Relaxed structures: R-3m NaErS2(10-14) on P-4m2 AlGaAs2(001) [zincblende (100)]

2 cells of NaErS2(10-14) on 4 of AlGaAs2(001), with [20-2-1] along [010]; the film is strained by +2.1% and +0.5% in the plane and −0.3% along its normal. The learned potential PET-MAD placed the film on the substrate, for up to three pairs of terminations. DFT then relaxed up to 6 Å on each side of the interface, with the rest of the substrate held and the rest of the film rigid, and the same atoms of each slab alone.

The interface (16 Al, 32 As, 14 Er, 16 Ga, 14 Na and 28 S atoms), relaxed in r2SCAN+rVV10:
120
Lattice="0 7.9918 0 -7.9918 0 0 0 0 53.76" pbc="T T F"
Ga 0 0 6.965
As -3.996 1.713 7.017
As -0.003 2.283 7.013
Ga -3.996 3.996 6.965
As 0 5.709 7.017
As -3.999 6.279 7.013
Al -5.995 1.995 8.508
Al -1.999 1.995 8.51
Al -5.995 5.99 8.51
Al -1.999 5.991 8.508
As -5.988 3.992 9.946
As -2.003 3.994 9.946
As -5.999 7.989 9.946
As -1.992 7.988 9.946
Ga -3.996 0 11.359
Ga 0 0 11.359
Ga -3.996 3.996 11.359
Ga 0 3.996 11.359
As -3.996 1.998 12.78
As 0 1.998 12.78
As -3.996 5.994 12.78
As 0 5.994 12.78
Al -5.994 1.998 14.195
Al -1.998 1.998 14.195
Al -5.994 5.994 14.195
Al -1.998 5.994 14.195
As -5.994 0 15.61
As -1.998 0 15.61
As -5.994 3.996 15.61
As -1.998 3.996 15.61
Ga -3.996 0 17.031
Ga 0 0 17.031
Ga -3.996 3.996 17.031
Ga 0 3.996 17.031
As -3.996 1.998 18.452
As 0 1.998 18.452
As -3.996 5.994 18.452
As 0 5.994 18.452
Al -5.994 1.998 19.867
Al -1.998 1.998 19.867
Al -5.994 5.994 19.867
Al -1.998 5.994 19.867
As -5.994 0 21.282
As -1.998 0 21.282
As -5.994 3.996 21.282
As -1.998 3.996 21.282
Ga -3.996 4.005 22.713
Ga 0 4.005 22.693
Ga -3.996 7.973 22.706
Ga 0 7.977 22.703
As -3.996 1.985 24.111
As -0.001 2.002 24.091
As 0 5.985 24.13
As -3.996 5.993 24.154
Al -6.008 2.035 25.525
Al -1.985 2.035 25.525
Al -6.009 5.934 25.574
Al -1.984 5.934 25.574
As -6.25 0.003 26.97
As -1.744 0.003 26.97
As -5.748 3.963 27.038
As -2.245 3.963 27.038
Ga -3.997 0.441 27.541
Ga -0.001 3.524 27.701
S -3.997 1.798 29.608
S -0.001 2.099 29.736
Er -6.078 0.099 29.907
Er -1.916 0.099 29.907
Na -5.817 4.121 29.946
Na -2.178 4.12 29.945
S -0.001 6.204 30.001
S -3.997 6.308 29.98
S -6.02 0.085 32.598
S -1.974 0.085 32.598
Na -3.997 2.167 32.67
Na -0.001 2.242 32.65
Er -3.997 6.23 32.671
Er -0.001 6.181 32.677
S -5.97 4.337 32.752
S -2.024 4.337 32.752
S -3.997 6.136 35.384
S -0.001 6.136 35.384
Na -5.995 0.278 35.457
Na -1.999 0.278 35.457
S -3.997 2.412 35.529
S -0.001 2.412 35.529
Er -5.995 4.274 35.457
Er -1.999 4.274 35.457
Er -3.997 2.339 38.237
Er -0.001 2.339 38.237
S -5.995 4.201 38.164
S -1.999 4.201 38.164
Na -3.997 6.335 38.237
Na -0.001 6.335 38.237
S -5.995 0.477 38.309
S -1.999 0.477 38.309
S -3.997 2.266 40.944
S -0.001 2.266 40.944
Er -5.995 0.404 41.017
Er -1.999 0.404 41.017
Na -5.995 4.4 41.017
Na -1.999 4.4 41.017
S -3.997 6.534 41.089
S -0.001 6.534 41.089
S -5.996 0.341 43.765
S -2 0.341 43.765
S -5.995 4.555 43.843
S -1.999 4.555 43.843
Na -3.998 2.429 43.855
Na -0.002 2.429 43.855
Er -3.997 6.471 43.851
Er -0.001 6.471 43.851
Er -5.994 4.376 46.48
Er -1.998 4.376 46.48
Na -5.992 0.515 46.65
Na -1.996 0.515 46.65
S -3.996 6.294 46.575
S 0 6.294 46.575
S -7.99 2.615 46.76
S -3.994 2.615 46.76

The strained slab of R-3m NaErS2(10-14) alone (14 Er, 14 Na and 28 S atoms), relaxed in r2SCAN+rVV10:
56
Lattice="0 7.9918 0 -7.9918 0 0 0 0 30.24" pbc="T T F"
S -3.996 1.931 6.66
S 0 1.931 6.661
Na -5.992 4.061 6.744
Na -1.999 4.061 6.744
S -3.996 6.297 6.843
S 0 6.297 6.843
Er -5.994 0.196 6.953
Er -1.998 0.196 6.953
S -5.994 0.027 9.543
S -1.998 0.027 9.543
Na -3.996 2.18 9.526
Na 0 2.181 9.526
Er -3.996 6.126 9.543
Er 0 6.126 9.542
S -5.994 4.292 9.629
S -1.998 4.292 9.629
Na -5.994 0.22 12.34
Na -1.998 0.22 12.34
Er -5.994 4.216 12.34
Er -1.998 4.216 12.34
S -3.996 6.078 12.267
S -0.001 6.078 12.267
S -3.996 2.354 12.412
S 0 2.354 12.412
S -5.994 4.143 15.048
S -1.998 4.143 15.048
Er -3.996 2.281 15.12
Er 0 2.281 15.12
Na -3.996 6.277 15.12
Na 0 6.277 15.12
S -5.994 0.419 15.193
S -1.998 0.419 15.193
S -3.996 2.208 17.828
S -0.001 2.208 17.828
Er -5.994 0.346 17.9
Er -1.998 0.346 17.9
Na -5.994 4.342 17.9
Na -1.998 4.342 17.9
S -3.996 6.476 17.973
S 0 6.476 17.973
S -5.995 0.283 20.648
S -1.999 0.283 20.648
Na -3.997 2.371 20.738
Na -0.001 2.371 20.738
S -5.994 4.497 20.726
S -1.998 4.497 20.726
Er -3.997 6.413 20.734
Er -0.001 6.413 20.734
Er -5.993 4.318 23.363
Er -1.997 4.318 23.363
Na -5.991 0.458 23.533
Na -1.995 0.458 23.533
S -3.996 6.236 23.459
S 0 6.236 23.459
S -7.989 2.557 23.643
S -3.994 2.557 23.643
